Relaxed crystal structures

La3BiSe6 (Cmc21), relaxed in r2SCAN+rVV10:
{"group": "Cmc2_1", "cell": {"a": 11.533, "b": 14.451, "c": 7.329}, "sites": [["La", "4a", 0, 0.0972, 0], ["La", "8b", 0.185, 0.3992, 0.0965], ["Bi", "4a", 0, 0.324, 0.6147], ["Se", "4a", 0, 0.2675, 0.2442], ["Se", "4a", 0, 0.4919, 0.855], ["Se", "8b", 0.1645, 0.0303, 0.2957], ["Se", "8b", 0.1686, 0.2369, 0.8104]]}

La3BiSe6 (Pnnm), relaxed in r2SCAN+rVV10:
{"group": "Pnnm", "cell": {"a": 14.758, "b": 18.035, "c": 4.21}, "sites": [["La", "4g", 0.2502, 0.1025, 0], ["La", "4g", 0.4522, 0.2789, 0], ["La", "4g", 0.3182, 0.8494, 0], ["Bi", "2a", 0, 0, 0], ["Bi", "2c", 0, 0.5, 0], ["Se", "4g", 0.4064, 0.5852, 0], ["Se", "4g", 0.1233, 0.8819, 0], ["Se", "4g", 0.1942, 0.476, 0], ["Se", "4g", 0.475, 0.1086, 0], ["Se", "4g", 0.1866, 0.7091, 0], ["Se", "4g", 0.1052, 0.2484, 0]]}

La3BiSe6 (Pnnm), relaxed in r2SCANh:
{"group": "Pnnm", "cell": {"a": 14.822, "b": 18.106, "c": 4.225}, "sites": [["La", "4g", 0.2506, 0.103, 0], ["La", "4g", 0.4535, 0.2785, 0], ["La", "4g", 0.3171, 0.8498, 0], ["Bi", "2a", 0, 0, 0], ["Bi", "2c", 0, 0.5, 0], ["Se", "4g", 0.4065, 0.5847, 0], ["Se", "4g", 0.1216, 0.8811, 0], ["Se", "4g", 0.1936, 0.4764, 0], ["Se", "4g", 0.4764, 0.1081, 0], ["Se", "4g", 0.1862, 0.709, 0], ["Se", "4g", 0.1063, 0.2492, 0]]}

TbBiSe3 (R3m), relaxed in r2SCAN+rVV10:
{"group": "R3m", "cell": {"a": 4.13, "c": 29.072}, "sites": [["Tb", "3a", 0, 0, 0], ["Bi", "3a", 0, 0, 0.201], ["Se", "3a", 0, 0, 0.3816], ["Se", "3a", 0, 0, 0.6046], ["Se", "3a", 0, 0, 0.8153]]}

TbBiSe3 (Pnma), relaxed in r2SCAN+rVV10:
{"group": "Pnma", "cell": {"a": 11.555, "b": 3.977, "c": 11.42}, "sites": [["Tb", "4c", 0.6886, 0.75, 0.4987], ["Bi", "4c", 0.5167, 0.25, 0.1987], ["Se", "4c", 0.6267, 0.75, 0.05], ["Se", "4c", 0.7234, 0.25, 0.3157], ["Se", "4c", 0.458, 0.75, 0.381]]}

LaBiSe3 (Pnma), relaxed in r2SCAN+rVV10:
{"group": "Pnma", "cell": {"a": 12.088, "b": 4.159, "c": 11.142}, "sites": [["La", "4c", 0.6911, 0.75, 0.5043], ["Bi", "4c", 0.5218, 0.25, 0.1957], ["Se", "4c", 0.6216, 0.75, 0.0464], ["Se", "4c", 0.7246, 0.25, 0.3041], ["Se", "4c", 0.4607, 0.75, 0.3743]]}
